Relaxed structures from a DFT study of the aqueous cleavage of the Ge-H bond of Ge(GeH3)2(SiH3)-H (a cluster model of SiGe) by OH⁻; 3 further explicit waters

They can include metastable forms and fragments. Learned potentials proposed many of the starting structures.

The reactants' complex (3 Ge, 17 H, 4 O and 1 Si atoms, charge -1, singlet), relaxed in B3LYP-D4 in a continuum of water:
25
pbc="F F F"
Si 2.688 0.222 -2.631
Ge 1.038 0.155 -0.902
Ge 2.137 0.095 1.274
Ge -0.427 2.097 -1.075
H 0.204 -1.136 -1.083
O -2.545 -1.044 1.333
O -2.872 -0.739 -1.239
O -0.491 -2.657 1.502
O -1.738 0.92 2.85
H 3.509 1.454 -2.499
H 2.052 0.227 -3.976
H 3.596 -0.953 -2.55
H 2.89 -1.237 1.478
H 1.131 0.257 2.432
H 3.16 1.247 1.369
H -1.482 2.113 0.046
H 0.42 3.383 -0.964
H -1.152 2.118 -2.437
H -3.317 -1.484 1.718
H -2.752 -0.859 -0.236
H -1.974 -0.788 -1.597
H -1.296 -2.038 1.434
H 0.059 -2.421 0.741
H -0.775 0.911 2.746
H -2.063 0.154 2.264

The products' complex (3 Ge, 17 H, 4 O and 1 Si atoms, charge -1, singlet), relaxed in B3LYP-D4 in a continuum of water:
25
pbc="F F F"
Si 2.434 0.555 0.887
Ge 0.421 0.476 -0.43
Ge 0.616 -1.262 -2.154
Ge 0.081 2.636 -1.547
H 0.274 -2.893 1.549
O -0.981 0.122 0.619
O -0.386 -0.268 3.127
O -2.187 -2.124 0.039
O -2.979 1.793 0.384
H 3.598 0.867 0.012
H 2.354 1.611 1.933
H 2.703 -0.743 1.561
H 1.862 -1.03 -3.041
H 0.744 -2.673 -1.534
H -0.619 -1.274 -3.083
H -1.264 2.656 -2.31
H 0.057 3.808 -0.538
H 1.203 2.926 -2.571
H 0.944 -3.208 1.724
H 0.024 -1.144 3.147
H -0.609 -0.118 2.148
H -1.478 -2.761 -0.128
H -1.704 -1.261 0.258
H -2.195 1.154 0.458
H -2.914 2.154 -0.511

An intermediate (3 Ge, 17 H, 4 O and 1 Si atoms, charge -1, singlet), relaxed in B3LYP-D4 in a continuum of water:
25
pbc="F F F"
Si -2.81 0.761 0.208
Ge -0.874 -0.281 -0.758
Ge -1.294 -1.132 -3.009
Ge 0.025 -2.059 0.668
H 0.034 2.762 0.587
O 0.427 0.997 -0.99
O 3.233 0.718 2.003
O 0.603 1.469 2.602
O 2.904 -0.007 -0.695
H -2.621 1.061 1.65
H -3.154 2.014 -0.512
H -3.952 -0.185 0.077
H 0.014 -1.672 -3.624
H -1.84 -0.017 -3.927
H -2.324 -2.28 -2.966
H 0.307 -1.561 2.101
H -0.993 -3.218 0.753
H 1.34 -2.616 0.081
H 3.164 0.449 1.06
H 0.281 1.766 -0.316
H 2.315 0.988 2.239
H 0.346 2.004 1.775
H 0.105 0.641 2.515
H 2.773 -0.968 -0.695
H 1.989 0.367 -0.826
